Relaxed structures from a DFT study of one Fe atom on free-standing monolayer 1H-MoS2 with one S vacancy in the upper face

They can include metastable forms and reference structures, such as a clean host or a free molecule. Learned potentials proposed many of the starting structures, and made any amorphous part.

A slab (FeMo27S53, net moment 2 μB), relaxed in r2SCAN+rVV10:
81
Lattice="14.2758 8.2421 0 -14.2758 8.2421 0 0 0 17" pbc="T T F"
S -1.619 3.056 6.639
S 1.606 2.744 6.884
S 3.19 5.515 6.95
S -3.217 5.596 6.918
S 0.017 5.601 6.894
S -11.128 8.256 6.939
S 1.645 13.696 6.87
S 4.758 2.755 6.977
S -9.512 5.506 6.966
S -6.359 5.517 6.969
S 6.361 5.506 7.003
S 9.527 5.515 7.03
S 4.784 8.246 6.982
S 7.964 8.249 7.025
S -7.951 8.263 6.983
S -4.784 8.286 6.987
S -1.604 8.302 6.959
S 1.597 8.279 6.957
S -6.354 11.008 7.003
S -3.181 11.007 7.012
S -0.017 11.003 6.982
S 3.205 10.978 6.954
S 6.357 10.992 6.979
S 9.488 10.971 6.956
S -1.651 13.694 6.98
S 14.162 8.248 7.103
S 11.136 8.273 7.088
Fe -1.632 1.356 8.034
Mo -3.161 3.721 8.405
Mo -0.018 3.712 8.364
Mo 0.022 14.501 8.444
Mo 1.559 0.927 8.472
Mo -6.336 3.686 8.525
Mo 3.146 3.677 8.494
Mo -7.941 6.426 8.53
Mo -4.779 6.444 8.523
Mo 1.595 6.437 8.493
Mo 4.756 6.416 8.538
Mo -1.594 6.454 8.476
Mo -9.558 9.163 8.527
Mo 0.001 9.171 8.524
Mo 3.187 9.166 8.525
Mo 1.615 11.89 8.499
Mo 4.765 11.913 8.524
Mo 3.147 14.664 8.495
Mo 6.329 3.671 8.552
Mo 7.934 6.415 8.581
Mo -6.371 9.174 8.552
Mo -3.184 9.175 8.55
Mo 6.354 9.169 8.55
Mo 9.535 9.172 8.592
Mo -4.771 11.908 8.573
Mo -1.59 11.908 8.571
Mo -3.196 14.624 8.647
Mo 13.182 8.224 9.546
S -1.555 2.637 9.805
S 1.495 2.729 10.001
S -3.159 5.5 10.025
S -0.012 5.483 9.996
S 1.592 13.734 10.05
S -4.704 2.799 10.057
S 4.706 2.755 10.079
S -9.541 5.514 10.067
S -6.351 5.513 10.086
S 3.144 5.493 10.069
S 6.321 5.499 10.114
S -11.208 8.243 10.067
S -1.582 8.241 10.078
S 1.59 8.245 10.071
S 4.756 8.248 10.094
S -7.975 8.251 10.095
S -4.776 8.252 10.101
S 7.918 8.266 10.124
S -6.375 10.99 10.119
S -3.174 10.989 10.126
S 0.033 10.988 10.084
S 3.186 10.994 10.08
S 6.355 11.016 10.09
S -4.798 13.697 10.159
S -1.517 13.788 10.17
S 10.945 8.114 10.361

A slab (FeMo27S53), relaxed in r2SCAN+rVV10:
81
Lattice="14.2758 8.2421 0 -14.2758 8.2421 0 0 0 17" pbc="T T F"
S -0.006 0.007 6.817
S -1.597 2.825 6.829
S 1.638 13.706 6.83
S -4.764 2.761 6.913
S 1.59 2.752 6.889
S 4.752 2.755 6.947
S -9.492 5.497 6.91
S -6.341 5.512 6.929
S -3.181 5.531 6.916
S 0.005 5.532 6.91
S 3.176 5.493 6.941
S 6.341 5.498 6.948
S 9.506 5.499 6.926
S 4.766 8.239 6.943
S 7.931 8.25 6.932
S 11.071 8.242 6.853
S -11.106 8.26 6.888
S -7.939 8.262 6.941
S -4.766 8.267 6.943
S -1.592 8.267 6.928
S 1.594 8.253 6.93
S -6.353 11.002 6.948
S -3.174 11.003 6.933
S -0.001 10.995 6.914
S 3.19 10.98 6.916
S 6.354 10.989 6.928
S -1.611 13.726 6.854
Mo -1.589 0.98 8.328
Mo 0.046 14.636 8.33
Mo 1.531 0.893 8.417
Mo -3.166 3.684 8.45
Mo -0.009 3.672 8.433
Mo -11.11 6.415 8.433
Mo 11.125 6.435 8.438
Mo -6.34 3.675 8.48
Mo 3.153 3.653 8.491
Mo 6.338 3.67 8.508
Mo -7.931 6.422 8.484
Mo -4.758 6.428 8.489
Mo -1.588 6.43 8.475
Mo 1.586 6.421 8.484
Mo 4.757 6.412 8.504
Mo 7.937 6.422 8.493
Mo -9.544 9.162 8.49
Mo -6.354 9.172 8.503
Mo -3.171 9.179 8.495
Mo 0.003 9.173 8.481
Mo 3.178 9.166 8.489
Mo 6.354 9.164 8.494
Mo 9.537 9.17 8.465
Mo -4.755 11.921 8.493
Mo -1.575 11.934 8.466
Mo 1.598 11.917 8.45
Mo 4.765 11.911 8.474
S -1.556 2.724 9.98
S 1.514 2.692 10.007
S -4.739 2.76 10.019
S -9.534 5.51 10.017
S -6.344 5.504 10.041
S -3.164 5.498 10.03
S -0.005 5.489 10.017
S 3.156 5.488 10.049
S 9.552 5.526 10.027
S -11.195 8.223 10.008
S -7.954 8.247 10.049
S -1.58 8.256 10.041
S 1.585 8.254 10.042
S 7.961 8.258 10.042
S 11.212 8.27 9.985
S -3.153 11.024 10.042
S 0.011 11.018 10.02
S 3.17 11.011 10.03
S 6.35 11.004 10.04
S -1.517 13.835 9.986
S 1.573 13.792 9.981
S 4.736 2.745 10.053
S 6.35 5.506 10.059
S -4.758 8.257 10.052
S 4.763 8.251 10.052
S -6.342 11.005 10.059
Fe 14.081 8.143 10.183

A slab (FeMo27S53), relaxed in r2SCAN+rVV10:
81
Lattice="14.2758 8.2421 0 -14.2758 8.2421 0 0 0 17" pbc="T T F"
Fe -3.125 1.804 6.447
S -1.451 2.883 7.179
S 11.053 8.057 7.179
S -14.243 8.224 7.237
S 1.655 2.739 7.35
S -4.843 2.796 7.291
S -9.51 5.491 7.396
S -6.355 5.526 7.396
S -3.159 5.546 7.368
S 0.052 5.541 7.395
S 3.196 5.492 7.43
S 6.342 5.472 7.428
S 4.752 8.231 7.431
S 7.893 8.206 7.368
S -11.087 8.258 7.353
S -7.928 8.25 7.424
S -4.751 8.254 7.432
S -1.567 8.257 7.429
S 1.606 8.251 7.439
S -9.496 10.986 7.428
S -6.342 10.968 7.439
S -3.158 10.971 7.43
S 0.014 10.973 7.428
S 3.167 10.984 7.424
S 6.313 10.984 7.396
S -4.772 13.669 7.395
S -1.544 13.682 7.35
S 1.581 13.716 7.354
Mo -1.602 0.924 8.658
Mo -3.142 3.664 8.844
Mo -12.727 9.103 8.848
Mo 9.532 9.132 8.844
Mo 0.029 14.715 8.848
Mo -6.364 3.675 8.925
Mo 0.057 3.652 8.889
Mo -11.122 6.422 8.917
Mo -3.134 14.61 8.889
Mo 3.185 3.643 8.968
Mo -7.935 6.413 8.964
Mo -4.748 6.403 8.957
Mo -1.565 6.405 8.953
Mo 1.611 6.413 8.984
Mo 4.772 6.401 8.993
Mo 7.947 6.396 8.953
Mo -6.345 9.145 8.995
Mo -9.531 9.151 8.969
Mo -3.157 9.152 8.993
Mo 0.017 9.157 8.996
Mo 3.184 9.165 8.995
Mo 6.357 9.153 8.957
Mo -7.921 11.892 8.995
Mo -4.747 11.883 8.984
Mo -1.561 11.905 8.968
Mo 1.586 11.921 8.969
Mo 4.755 11.909 8.964
S -1.539 2.636 10.335
S 11.223 8.258 10.335
S -4.713 2.722 10.4
S 1.543 2.644 10.461
S -3.146 5.431 10.472
S 0.016 5.446 10.496
S -9.544 5.511 10.502
S -6.339 5.48 10.508
S 3.18 5.469 10.543
S 6.375 5.495 10.539
S -11.207 8.227 10.475
S -7.954 8.228 10.537
S -4.747 8.216 10.54
S -1.571 8.216 10.54
S 4.787 8.246 10.54
S 7.999 8.252 10.472
S -9.524 10.97 10.54
S -3.146 10.996 10.543
S 0.014 11.006 10.541
S 3.174 11.017 10.537
S 6.361 10.993 10.508
S -4.708 13.748 10.496
S -1.518 13.828 10.461
S 1.548 13.835 10.475
S 1.604 8.238 10.553
S -6.332 10.977 10.553
